Relaxed structures from a DFT study of a regular O atom near the interface of amorphous Al2O3 on amorphous In3GaZn2O8

They can include metastable forms and reference structures, such as a clean host or a free molecule. Learned potentials proposed many of the starting structures, and made any amorphous part.

A reaction's end (Al52Ga10HIn30O158Zn20, charge +1), relaxed in r2SCAN:
271
Lattice="11 0 0 0 11 0 0 0 26.1985" pbc="T T T"
O 0.432 10.19 0.165
In 8.311 3.531 0.28
O 7.487 9.45 0.296
In 2.378 3.546 0.43
O 5.533 7.09 0.611
Zn 3.59 0.387 0.791
Zn 6.868 0.223 0.857
O 9.314 5.2 0.927
Ga 5.742 5.225 1.102
In 3.476 7.521 1.068
In 9.357 9.147 1.142
O 5.914 3.224 1.167
O 3.746 5.161 1.248
O 1.339 7.819 1.171
In 0.161 6.07 1.415
Zn 10.968 2.486 1.634
O 9.106 2.292 1.713
O 3.291 9.703 1.727
O 3.279 2.064 1.938
Zn 1.333 9.81 1.937
O 1.055 3.993 2.249
H 3.494 5.081 2.179
O 9.409 7.509 2.442
O 5.802 0.164 2.481
O 0.826 0.843 2.573
Zn 8.526 5.68 2.639
O 8.835 10.576 2.585
In 5.285 2.21 2.841
O 6.587 5.658 2.76
O 3.905 7.195 3.12
Ga 10.311 0.124 3.544
Ga 2.311 1.567 3.481
Zn 8.814 2.765 3.542
O 0.564 6.511 3.57
O 0.246 9.475 3.62
In 4.304 9.494 3.554
O 7.11 2.012 3.963
O 9.453 4.524 4.01
Ga 10.228 7.763 4.116
Zn 4.412 5.543 4.211
Zn 2.257 7.159 4.223
O 6.175 8.947 4.193
In 7.261 10.753 4.171
O 3.514 0.386 4.286
O 4.731 3.655 4.281
In 0.655 4.435 4.293
O 9.996 1.544 4.615
In 6.666 6.972 4.556
O 1.754 2.593 4.909
O 2.579 5.371 4.99
O 8.656 7.168 5.075
O 2.968 8.724 5.155
Zn 1.222 9.533 5.354
O 8.875 10.172 5.564
In 6.29 2.879 5.685
O 6.942 5.021 5.68
O 10.938 8.099 5.882
O 6.339 0.497 5.997
O 5.022 6.733 5.956
Zn 4.288 0.474 6.064
In 9.018 4.937 6.106
In 3.042 3.876 6.283
O 0.144 4.805 6.298
In 9.164 1.038 6.503
Zn 1.147 1.592 6.548
O 4.465 2.351 6.614
O 8.106 2.93 6.778
In 8.987 8.422 6.886
O 1.184 10.665 6.865
Zn 0.442 6.537 7.037
In 3.912 8.15 7.025
Zn 5.86 5.444 7.255
O 10.585 2.058 7.511
O 4.323 10.189 7.549
O 9.437 6.4 7.67
O 2.106 2.78 7.81
O 1.835 7.726 7.829
O 7.144 8.635 7.84
O 4.179 4.709 8.037
In 6.453 10.696 7.978
Ga 0.974 9.437 8.193
O 8.376 0.484 8.399
In 4.004 2.49 8.716
O 10.214 9.104 8.75
O 5.963 1.672 8.914
In 7.774 2.754 8.877
O 6.826 4.848 8.883
O 4.442 7.873 9.099
In 0.367 2.99 9.16
Zn 8.668 5.568 9.247
O 9.424 3.816 9.743
Zn 2.265 7.453 9.78
In 6.584 8.055 9.79
O 1.854 9.577 9.818
In 3.991 9.989 9.809
O 3.341 0.961 9.962
In 4.802 5.221 10.015
O 6.104 10.086 10.106
In 9.273 0.074 10.216
O 10.924 1.255 10.342
Ga 10.161 8.031 10.319
O 1.834 3.763 10.405
O 8.508 7.18 10.385
Zn 1.589 0.402 10.645
O 0.518 6.87 10.592
O 4.609 3.25 10.698
Zn 5.925 1.61 10.913
O 7.946 1.653 10.888
O 3.2 6.323 11.043
O 6.012 6.485 11.142
O 9.863 9.489 11.501
Ga 2.994 2.818 11.6
In 9.175 2.961 11.91
In 1.408 5.334 11.857
O 3.742 9.505 11.976
Zn 7.85 6.415 12.145
O 2.123 1.333 12.297
In 4.5 7.455 12.309
O 10.838 3.979 12.417
O 7.921 4.552 12.597
O 5.313 1.211 12.677
O 6.237 8.551 12.719
Zn 5.509 10.325 12.801
O 2.906 4.145 12.864
O 10.009 1.379 13.276
Ga 9.92 8.961 13.292
O 8.704 7.566 13.495
Ga 0.832 1.447 13.569
In 2.464 9.459 13.628
O 0.624 8.384 13.723
O 0.877 5.673 14.008
O 3.395 7.525 14.007
Al 10.94 4.222 14.143
Ga 5.893 2.038 14.192
O 5.671 3.885 14.247
Al 7.509 4.225 14.284
O 7.707 2.414 14.428
Zn 3.853 4.507 14.39
O 1.326 10.961 14.546
In 7.138 8.517 14.595
O 0.911 2.879 14.728
O 6.354 10.475 14.669
O 9.404 9.924 14.813
Al 0.738 7.098 14.944
O 9.421 4.501 15.005
In 9.138 1.078 15.206
O 7.263 5.713 15.355
O 3.052 9.396 15.712
O 5.24 1.584 15.921
O 4.042 5.781 15.918
Al 8.963 5.967 15.941
O 10.195 7.259 15.857
Al 3.631 7.649 15.855
O 5.611 7.699 15.951
O 1.908 6.893 16.218
Al 1.804 10.537 16.25
Al 6.137 0.076 16.287
O 2.99 3.536 16.281
Al 9.757 8.966 16.305
Al 5.761 5.873 16.403
Al 1.204 2.651 16.487
O 8.07 8.487 16.631
O 10.368 2.074 16.697
Al 2.362 5.204 16.694
O 7.818 0.411 16.797
O 2.027 1.152 16.881
Al 4.529 2.882 16.944
O 0.271 9.737 16.939
O 0.626 4.321 17.054
O 5.725 4.194 17.231
Al 9.763 3.587 17.423
O 5.484 9.872 17.399
O 8.876 5.169 17.523
Al 6.524 8.302 17.491
O 8.026 2.894 17.849
O 3.838 7.78 17.858
O 6.612 6.429 17.974
Al 7.257 4.471 18.119
O 2.571 10.277 18.227
Al 4.072 9.432 18.348
Al 7.903 1.236 18.355
O 4.184 2.037 18.437
O 2.527 5.327 18.447
Al 2.519 1.149 18.709
Al 0.815 9.646 18.679
O 1.409 2.592 18.829
Al 2.689 6.991 18.934
Al 1.091 4.395 19.086
O 6.457 0.623 19.194
O 10.171 3.52 19.227
O 1.304 8.022 19.166
O 6.813 8.584 19.248
O 10.137 9.126 19.303
O 9.307 0.911 19.393
O 0.019 5.771 19.498
O 0.765 0.232 19.583
Al 10.868 1.878 19.558
Al 7.2 6.856 19.686
Al 5.039 1.562 19.943
O 7.487 4.764 19.881
Al 10.646 7.47 19.926
Al 9.411 5.073 20.01
O 8.904 6.845 20.056
O 4.517 9.401 20.145
Al 6.367 10.025 20.303
Al 9.465 10.386 20.297
O 3.339 0.901 20.403
O 3.427 6.823 20.524
O 5.872 2.874 20.927
O 1.83 4.344 20.886
O 5.917 6.435 20.859
O 7.954 10.233 21.104
O 0.409 1.941 21.305
Al 6.095 4.686 21.284
Al 4.807 7.807 21.276
O 5.539 0.391 21.419
Al 0.928 0.23 21.478
Al 3.767 10.503 21.507
Al 2.938 5.534 21.608
O 0.13 7.463 21.643
O 2.048 9.868 21.575
O 9.747 4.716 21.735
O 10.39 10.45 21.782
O 6.151 8.799 21.972
Al 1.373 3.134 22.085
Al 6.411 1.741 22.244
O 4.352 4.608 22.174
Al 1.686 8.195 22.4
Al 0.15 5.805 22.541
O 3.623 8.326 22.571
O 8.107 2.158 22.688
Al 7.555 9.522 22.665
O 7.137 4.802 22.806
O 1.927 6.364 22.78
Al 8.688 3.885 22.883
O 2.772 2.428 22.957
O 0.69 4.118 23.311
O 3.943 10.923 23.345
O 0.999 0.458 23.499
Al 4.131 3.432 23.481
O 8.986 8.885 23.493
Al 10.451 10.023 23.475
O 5.566 2.396 23.671
O 7.021 10.98 23.662
Al 2.64 0.927 23.903
O 0.735 8.828 23.874
O 10.177 6 24.026
O 5.011 6.433 24.063
Al 8.315 1.222 24.235
Al 6.546 5.726 24.229
Al 4.112 7.882 24.19
Al 5.367 10.752 24.391
O 9.269 3.566 24.534
Al 9.291 7.409 24.495
O 9.784 0.332 24.594
O 7.577 7.068 24.85
O 5.349 9.051 24.844
Al 10.907 4.287 24.868
O 3.989 3.416 25.255
O 2.795 8.079 25.332
Al 0.484 0.775 25.358
O 2.334 0.929 25.606
Al 5.654 2.616 25.596
O 6.56 4.571 25.574
Al 1.005 8.501 25.642
O 7.413 1.783 25.653
O 5.159 0.763 25.842
Al 6.523 8.153 25.832
O 0.362 2.534 25.852
O 10.229 7.918 25.885
O 1.064 5.092 25.953

A reaction's end (Al52Ga10HIn30O158Zn20, charge +1), relaxed in r2SCAN:
271
Lattice="11 0 0 0 11 0 0 0 26.1985" pbc="T T T"
O 0.376 10.164 0.178
In 8.306 3.517 0.309
O 7.514 9.43 0.277
In 2.486 3.724 0.551
O 5.518 7.123 0.599
Zn 6.874 0.186 0.794
Zn 3.537 0.392 0.75
O 9.22 5.203 1.022
In 3.431 7.486 0.964
Ga 5.715 5.227 1.05
O 1.335 7.795 1.142
In 9.379 9.138 1.144
O 5.962 3.204 1.163
O 3.814 5.213 1.423
In 0.089 6.087 1.429
Zn 0.029 2.458 1.581
O 9.164 2.261 1.699
O 3.286 9.711 1.699
O 3.312 2.072 1.914
Zn 1.347 9.789 1.935
O 1.058 3.982 2.26
O 5.856 0.043 2.463
O 9.474 7.486 2.455
O 0.873 0.84 2.555
O 8.871 10.539 2.611
Zn 8.42 5.737 2.715
In 5.387 2.056 2.777
O 6.457 5.745 2.779
H 4.936 7.02 2.841
O 4.043 7.382 3.028
Zn 3.953 4.821 3.311
Ga 10.364 0.122 3.519
Ga 2.349 1.593 3.469
Zn 8.877 2.732 3.529
In 4.355 9.592 3.518
O 0.658 6.53 3.608
O 0.28 9.468 3.627
O 7.194 1.924 3.949
O 9.436 4.52 4.023
Ga 10.259 7.738 4.147
O 4.755 3.393 4.206
O 6.172 8.887 4.21
In 7.312 10.667 4.206
O 3.526 0.4 4.293
In 0.645 4.434 4.288
Zn 2.395 7.086 4.363
O 10.058 1.519 4.62
In 6.535 6.889 4.732
O 2.742 5.254 4.769
O 1.786 2.616 4.895
O 8.621 7.133 5.076
O 3.022 8.703 5.147
Zn 1.26 9.504 5.352
In 6.335 2.84 5.645
O 8.874 10.153 5.621
O 6.896 4.976 5.725
O 10.926 8.107 5.904
O 6.325 0.477 5.985
Zn 4.293 0.539 6.073
In 9.018 4.947 6.105
In 3.107 3.935 6.282
O 0.199 4.861 6.283
O 5.128 6.876 6.283
In 9.211 1.034 6.505
Zn 1.199 1.6 6.524
O 4.515 2.413 6.632
O 8.152 2.927 6.758
O 1.214 10.664 6.847
In 8.958 8.408 6.911
Zn 0.433 6.574 7.088
In 3.929 8.27 7.131
Zn 5.866 5.441 7.353
O 10.639 2.044 7.503
O 4.301 10.306 7.608
O 9.43 6.388 7.679
O 2.135 2.818 7.769
O 1.848 7.764 7.852
O 7.177 8.705 7.971
In 6.454 10.74 8
O 4.162 4.727 8.109
Ga 0.974 9.469 8.203
O 8.388 0.527 8.398
In 4.013 2.535 8.729
O 10.219 9.11 8.757
O 5.964 1.696 8.908
In 7.793 2.755 8.868
O 6.845 4.804 8.936
In 0.394 2.998 9.144
O 4.397 8.037 9.248
Zn 8.661 5.578 9.277
O 9.453 3.827 9.722
Zn 2.318 7.497 9.816
O 1.835 9.639 9.833
In 6.584 8.16 9.924
In 3.974 10.106 9.881
O 3.273 1.069 10.026
In 4.843 5.189 10.092
In 9.257 0.068 10.216
O 6.104 10.208 10.172
Ga 10.191 8.033 10.33
O 10.872 1.304 10.371
O 1.864 3.723 10.403
O 8.529 7.194 10.404
O 0.563 6.884 10.595
Zn 1.51 0.406 10.685
O 4.652 3.233 10.731
Zn 5.965 1.608 10.924
O 7.956 1.66 10.887
O 3.228 6.303 11.069
O 6.035 6.498 11.166
O 9.875 9.497 11.504
Ga 3.019 2.724 11.584
In 1.449 5.297 11.849
In 9.22 2.951 11.88
O 3.731 9.538 12.008
Zn 7.887 6.382 12.144
O 2.098 1.277 12.336
In 4.499 7.486 12.308
O 10.848 4.003 12.417
O 7.937 4.524 12.584
O 5.288 1.238 12.685
O 6.253 8.592 12.662
Zn 5.501 10.355 12.812
O 2.906 4.063 12.854
O 9.997 1.387 13.287
Ga 9.916 8.961 13.294
O 8.697 7.564 13.488
Ga 0.816 1.436 13.603
In 2.446 9.477 13.643
O 0.618 8.375 13.715
O 0.921 5.657 14.023
O 3.394 7.542 14.004
Al 10.948 4.227 14.145
Ga 5.875 2.065 14.196
O 5.671 3.909 14.238
Al 7.519 4.221 14.275
Zn 3.837 4.497 14.371
O 7.689 2.415 14.454
In 7.127 8.511 14.573
O 1.282 10.944 14.577
O 0.898 2.875 14.741
O 6.335 10.458 14.667
O 9.389 9.92 14.81
Al 0.74 7.092 14.938
O 9.422 4.509 14.995
In 9.124 1.077 15.211
O 7.261 5.713 15.342
O 3.047 9.4 15.72
O 10.194 7.255 15.846
Al 3.624 7.649 15.849
O 5.223 1.583 15.918
O 4.028 5.776 15.897
Al 8.955 5.971 15.937
O 5.602 7.692 15.933
O 1.903 6.903 16.221
Al 6.121 0.074 16.279
O 2.976 3.534 16.284
Al 9.747 8.958 16.3
Al 1.79 10.528 16.268
Al 5.75 5.862 16.38
Al 1.195 2.65 16.502
O 8.062 8.469 16.619
O 10.357 2.069 16.706
Al 2.352 5.205 16.682
O 7.801 0.403 16.791
O 2.021 1.147 16.882
Al 4.512 2.878 16.946
O 0.255 9.727 16.944
O 0.61 4.324 17.051
O 5.71 4.19 17.219
Al 9.749 3.588 17.416
O 5.474 9.865 17.39
O 8.862 5.168 17.515
Al 6.513 8.292 17.478
O 8.01 2.893 17.838
O 3.834 7.772 17.851
O 6.597 6.422 17.961
Al 7.241 4.47 18.108
O 2.554 10.268 18.225
Al 7.884 1.236 18.344
Al 4.059 9.427 18.331
O 4.168 2.036 18.44
O 2.517 5.323 18.436
Al 2.503 1.144 18.709
Al 0.798 9.637 18.681
O 1.393 2.59 18.814
Al 2.678 6.985 18.924
Al 1.081 4.394 19.075
O 6.438 0.622 19.184
O 10.152 3.516 19.219
O 1.292 8.014 19.166
O 6.799 8.576 19.238
O 10.12 9.115 19.297
O 9.287 0.905 19.38
Al 10.848 1.874 19.541
O 0.007 5.764 19.494
O 0.748 0.23 19.57
Al 7.186 6.846 19.674
Al 5.021 1.559 19.945
O 7.47 4.757 19.873
Al 10.631 7.46 19.922
Al 9.398 5.063 20.005
O 8.889 6.834 20.049
O 4.503 9.397 20.128
Al 6.348 10.025 20.285
Al 9.439 10.379 20.277
O 3.318 0.895 20.402
O 3.416 6.811 20.514
O 5.853 2.87 20.932
O 1.827 4.336 20.877
O 5.904 6.429 20.852
O 7.932 10.232 21.09
O 0.393 1.942 21.287
Al 6.085 4.679 21.28
Al 4.794 7.803 21.25
O 5.523 0.387 21.41
Al 0.903 0.228 21.468
Al 3.745 10.487 21.493
Al 2.925 5.529 21.606
O 0.11 7.457 21.638
O 2.021 9.861 21.558
O 9.742 4.704 21.726
O 10.362 10.445 21.759
O 6.131 8.794 21.964
Al 1.363 3.127 22.071
Al 6.401 1.733 22.245
O 4.339 4.609 22.189
Al 1.66 8.191 22.384
Al 0.129 5.797 22.55
O 3.608 8.336 22.539
O 8.094 2.177 22.683
Al 7.531 9.528 22.652
O 7.126 4.807 22.804
O 1.91 6.363 22.774
Al 8.686 3.904 22.896
O 2.758 2.425 22.96
O 0.685 4.108 23.307
O 3.925 10.918 23.326
Al 10.417 10.015 23.448
O 0.968 0.457 23.456
Al 4.111 3.429 23.493
O 8.955 8.884 23.484
O 7.006 0.002 23.642
O 5.546 2.386 23.677
Al 2.608 0.907 23.875
O 0.698 8.829 23.86
O 10.128 5.985 24.003
O 4.989 6.45 24.073
Al 8.32 1.245 24.224
Al 6.523 5.732 24.216
Al 4.107 7.912 24.154
Al 5.35 10.776 24.371
O 9.261 3.538 24.548
Al 9.269 7.399 24.478
O 9.768 0.319 24.576
O 7.555 7.065 24.837
O 5.343 9.072 24.826
Al 10.947 4.16 24.889
Al 0.462 0.746 25.337
O 3.985 3.426 25.277
O 2.763 8.096 25.272
O 2.295 0.828 25.566
Al 5.658 2.615 25.591
O 6.539 4.57 25.559
Al 0.968 8.493 25.621
O 7.414 1.772 25.653
O 5.152 0.764 25.844
O 0.354 2.502 25.809
Al 6.516 8.163 25.808
O 10.211 7.878 25.882
O 1.023 5.077 25.983

A reaction's end (Al52Ga10HIn30O158Zn20, charge +1), relaxed in HSE06:
271
Lattice="11 0 0 0 11 0 0 0 26.1985" pbc="T T T"
O 0.644 10.237 0.08
In 8.354 3.536 0.253
O 7.401 9.417 0.322
In 2.425 3.446 0.379
O 5.499 7.067 0.595
Zn 3.588 0.367 0.775
Zn 6.822 0.206 0.854
O 9.389 5.196 0.916
In 3.451 7.492 1.049
O 5.916 3.211 1.149
Ga 5.732 5.209 1.097
O 1.308 7.763 1.13
O 3.746 5.112 1.239
In 9.196 9.031 1.226
In 0.264 5.947 1.431
Zn 10.975 2.458 1.617
O 9.103 2.328 1.718
O 3.282 9.677 1.718
Zn 1.31 9.795 1.907
O 3.284 2.03 1.957
H 3.481 5.024 2.16
O 1.063 3.966 2.264
O 5.783 0.171 2.494
O 9.317 7.47 2.522
O 0.814 0.828 2.583
Zn 8.549 5.614 2.626
O 8.816 10.55 2.591
O 6.6 5.653 2.74
In 5.303 2.213 2.822
O 3.875 7.158 3.093
Ga 10.304 0.091 3.532
Ga 2.311 1.531 3.492
In 4.275 9.454 3.547
Zn 8.811 2.716 3.562
O 0.547 6.474 3.561
O 0.231 9.444 3.602
O 7.098 1.978 3.98
O 9.45 4.482 4.024
Ga 10.216 7.72 4.133
O 6.158 8.925 4.149
Zn 4.404 5.511 4.226
Zn 2.25 7.106 4.217
In 7.235 10.734 4.192
O 3.458 0.311 4.311
O 4.745 3.623 4.267
In 0.646 4.396 4.305
In 6.676 6.958 4.529
O 9.979 1.484 4.627
O 1.751 2.563 4.915
O 2.574 5.324 5.003
O 8.638 7.139 5.113
O 2.958 8.669 5.151
Zn 1.223 9.503 5.341
O 8.832 10.157 5.598
In 6.281 2.856 5.683
O 6.934 4.986 5.674
O 5.035 6.724 5.925
O 10.924 8.079 5.873
O 6.325 0.472 6.014
Zn 4.287 0.447 6.064
In 9.001 4.923 6.1
In 3.023 3.842 6.302
O 0.12 4.796 6.284
In 9.153 1.017 6.523
Zn 1.138 1.565 6.566
O 4.458 2.334 6.614
O 8.084 2.901 6.788
In 8.979 8.4 6.891
O 1.171 10.634 6.854
Zn 0.415 6.522 7.042
In 3.907 8.118 7.01
Zn 5.855 5.427 7.242
O 10.571 2.055 7.505
O 4.335 10.142 7.54
O 9.421 6.371 7.67
O 2.102 2.757 7.831
O 1.827 7.705 7.821
O 7.153 8.631 7.844
O 4.174 4.688 8.026
In 6.457 10.679 7.989
Ga 0.968 9.414 8.185
O 8.369 0.476 8.431
In 4.007 2.465 8.714
O 10.217 9.065 8.732
O 5.965 1.668 8.934
In 7.76 2.752 8.879
O 6.808 4.843 8.884
O 4.45 7.821 9.061
In 0.343 2.966 9.165
Zn 8.652 5.555 9.253
O 9.405 3.795 9.749
Zn 2.217 7.45 9.778
In 6.566 8.024 9.756
O 1.864 9.557 9.799
In 3.991 9.948 9.783
O 3.374 0.914 9.929
In 4.763 5.241 9.992
O 6.083 10.036 10.092
In 9.261 0.11 10.253
O 10.953 1.21 10.302
Ga 10.122 8.043 10.319
O 1.768 3.804 10.406
O 8.482 7.174 10.388
Zn 1.633 0.401 10.639
O 0.48 6.891 10.618
O 4.551 3.27 10.68
Zn 5.895 1.636 10.925
O 7.943 1.675 10.912
O 3.172 6.337 11.033
O 5.97 6.495 11.13
O 9.824 9.498 11.501
Ga 2.941 2.899 11.599
In 9.138 2.996 11.941
In 1.359 5.366 11.863
O 3.715 9.504 11.986
Zn 7.806 6.45 12.162
O 2.113 1.394 12.275
In 4.465 7.458 12.302
O 10.814 3.987 12.431
O 7.901 4.581 12.623
O 5.342 1.205 12.692
O 6.189 8.526 12.767
Zn 5.489 10.314 12.813
O 2.886 4.213 12.863
O 10.019 1.409 13.291
Ga 9.904 8.98 13.3
O 8.675 7.607 13.507
Ga 0.843 1.471 13.571
In 2.458 9.445 13.648
O 0.608 8.406 13.742
O 0.83 5.702 13.994
O 3.39 7.529 14.016
Ga 5.905 2.033 14.206
Al 10.929 4.234 14.153
O 5.666 3.876 14.267
Al 7.498 4.234 14.304
O 7.714 2.427 14.428
Zn 3.85 4.497 14.402
O 1.364 10.987 14.537
In 7.114 8.529 14.614
O 0.921 2.903 14.733
O 6.359 10.487 14.685
O 9.421 9.959 14.82
O 9.416 4.511 15.017
Al 0.723 7.11 14.952
In 9.145 1.102 15.211
O 7.261 5.714 15.377
O 3.037 9.394 15.723
O 5.255 1.593 15.935
O 4.044 5.789 15.932
O 10.182 7.275 15.864
Al 3.622 7.649 15.861
Al 8.961 5.973 15.951
O 5.61 7.702 15.966
O 1.901 6.883 16.212
Al 6.154 0.088 16.303
O 3.003 3.545 16.283
Al 9.754 8.987 16.301
Al 1.801 10.551 16.252
Al 5.76 5.882 16.422
Al 1.202 2.663 16.492
O 8.065 8.518 16.627
O 10.368 2.098 16.691
Al 2.371 5.208 16.706
O 7.831 0.44 16.801
O 2.021 1.164 16.888
O 0.269 9.752 16.944
Al 4.542 2.893 16.953
O 0.638 4.327 17.067
O 5.733 4.206 17.249
Al 9.773 3.599 17.442
O 5.488 9.882 17.402
O 8.89 5.18 17.533
Al 6.526 8.312 17.494
O 8.041 2.913 17.866
O 3.83 7.796 17.854
O 6.626 6.44 17.978
Al 7.271 4.49 18.126
O 2.571 10.296 18.231
Al 4.07 9.446 18.34
Al 7.919 1.254 18.362
O 4.189 2.047 18.44
O 2.53 5.341 18.452
Al 2.527 1.163 18.714
Al 0.818 9.665 18.686
O 1.416 2.6 18.838
Al 2.686 7.006 18.929
Al 1.095 4.407 19.088
O 6.468 0.639 19.189
O 10.188 3.537 19.244
O 1.306 8.038 19.163
O 6.814 8.592 19.245
O 10.151 9.145 19.319
O 9.322 0.934 19.4
O 0.029 5.786 19.502
O 0.766 0.241 19.607
Al 10.886 1.891 19.577
Al 7.214 6.871 19.685
Al 5.05 1.572 19.942
O 7.501 4.785 19.886
Al 10.658 7.486 19.928
Al 9.425 5.097 20.018
O 8.916 6.863 20.048
O 4.522 9.421 20.134
Al 6.376 10.04 20.293
Al 9.496 10.413 20.306
O 3.354 0.913 20.403
O 3.443 6.84 20.508
O 5.886 2.891 20.919
O 1.85 4.363 20.876
O 5.935 6.456 20.858
O 7.971 10.245 21.086
O 0.433 1.959 21.317
Al 6.111 4.708 21.279
Al 4.817 7.827 21.254
O 5.558 0.409 21.412
Al 0.944 0.248 21.516
Al 3.776 10.514 21.5
Al 2.954 5.554 21.591
O 0.144 7.474 21.641
O 2.06 9.88 21.577
O 9.745 4.758 21.751
O 10.4 10.476 21.806
O 6.153 8.828 21.944
Al 1.395 3.163 22.077
Al 6.432 1.76 22.228
O 4.38 4.645 22.157
Al 1.697 8.209 22.389
Al 0.163 5.832 22.557
O 3.636 8.333 22.556
Al 7.56 9.53 22.637
O 8.127 2.162 22.689
O 7.144 4.805 22.808
O 1.946 6.38 22.765
O 2.814 2.492 22.935
Al 8.697 3.893 22.878
O 0.693 4.139 23.297
O 3.959 10.951 23.334
O 1.071 0.502 23.498
Al 4.183 3.472 23.464
O 8.971 8.867 23.46
Al 10.427 9.984 23.479
O 5.592 2.4 23.655
O 7.041 10.97 23.655
Al 2.699 1.006 23.889
O 0.736 8.828 23.855
O 10.237 6.051 24.071
O 5.042 6.448 24.071
Al 8.331 1.201 24.223
Al 6.567 5.724 24.237
Al 4.106 7.875 24.174
Al 5.383 10.754 24.368
O 9.284 3.616 24.521
Al 9.296 7.434 24.514
O 9.813 0.321 24.568
O 5.336 9.054 24.814
Al 10.933 4.285 24.865
O 7.587 7.069 24.861
O 4.055 3.455 25.231
Al 0.535 0.79 25.307
O 2.796 8.068 25.32
O 2.404 1.128 25.594
O 7.44 1.789 25.633
Al 5.69 2.616 25.578
O 6.604 4.578 25.588
Al 1.008 8.539 25.632
O 5.178 0.756 25.826
O 0.316 2.515 25.84
Al 6.474 8.127 25.804
O 1.135 5.011 25.947
O 10.178 8.083 25.877
